Relaxed point defects in GeSc2Te4 (R-3m)

Each is one defect in a periodic cell, named by the atoms that it adds and removes. Nearby atoms may have rearranged, and its site needn't be the most stable one. Unless it was free, the lattice is the bulk crystal's, which may come from another functional.

One Ge vacancy (Ge8Sc18Te36), relaxed in r2SCAN+rVV10:
62
Lattice="6.2275 10.7864 0 -12.4551 0 0 -20.7584 -9.5879 13.647" pbc="T T T"
Ge -8.383 0.001 0
Ge -4.054 -0.001 0
Ge -10.416 3.515 0.003
Ge -8.253 7.268 0.002
Ge -6.22 3.6 0.07
Te 0.001 4.794 1.743
Te -2.077 8.391 1.741
Te 2.077 8.389 1.743
Te -10.34 1.222 1.763
Te -6.228 1.195 1.751
Te -2.112 1.22 1.764
Te -8.306 4.796 1.752
Te -4.149 4.794 1.752
Te -6.228 8.346 1.763
Sc -14.525 -1.197 3.617
Sc -10.381 -1.196 3.616
Sc -12.451 2.392 3.617
Sc -8.317 2.388 3.631
Sc -4.135 2.39 3.63
Sc -6.225 6.009 3.63
Sc -6.226 -1.182 3.654
Sc -10.365 5.986 3.655
Sc -2.087 5.985 3.653
Te -18.683 -3.594 5.148
Te -12.454 0 5.143
Te -6.227 3.595 5.148
Te -14.537 -3.582 5.166
Te -10.369 -3.58 5.166
Te -16.597 -0.013 5.167
Te -8.311 -0.015 5.167
Te -14.513 3.595 5.166
Te -10.393 3.597 5.167
Te -20.758 -2.397 8.498
Te -16.59 -2.397 8.482
Te -12.469 -2.399 8.48
Te -18.673 1.213 8.481
Te -14.529 1.198 8.504
Te -10.386 1.212 8.48
Te -16.614 4.779 8.48
Te -12.447 4.781 8.482
Te -8.301 4.793 8.499
Sc -24.894 -4.787 9.994
Sc -20.758 -4.811 10.016
Sc -16.617 -4.787 9.993
Sc -22.848 -1.191 10.017
Sc -18.666 -1.19 10.016
Sc -14.527 -1.194 10.03
Sc -20.757 2.38 9.994
Sc -16.6 2.395 10.03
Sc -12.456 2.395 10.03
Te -29.062 -7.191 11.904
Te -24.908 -7.192 11.906
Te -20.755 -7.147 11.884
Te -26.986 -3.596 11.904
Te -22.837 -3.597 11.896
Te -18.68 -3.597 11.895
Te -24.872 -0.021 11.884
Te -20.76 0.004 11.896
Te -16.643 -0.024 11.883
Ge -22.781 -6.073 13.645
Ge -20.751 -2.402 13.578
Ge -24.95 -2.313 13.644
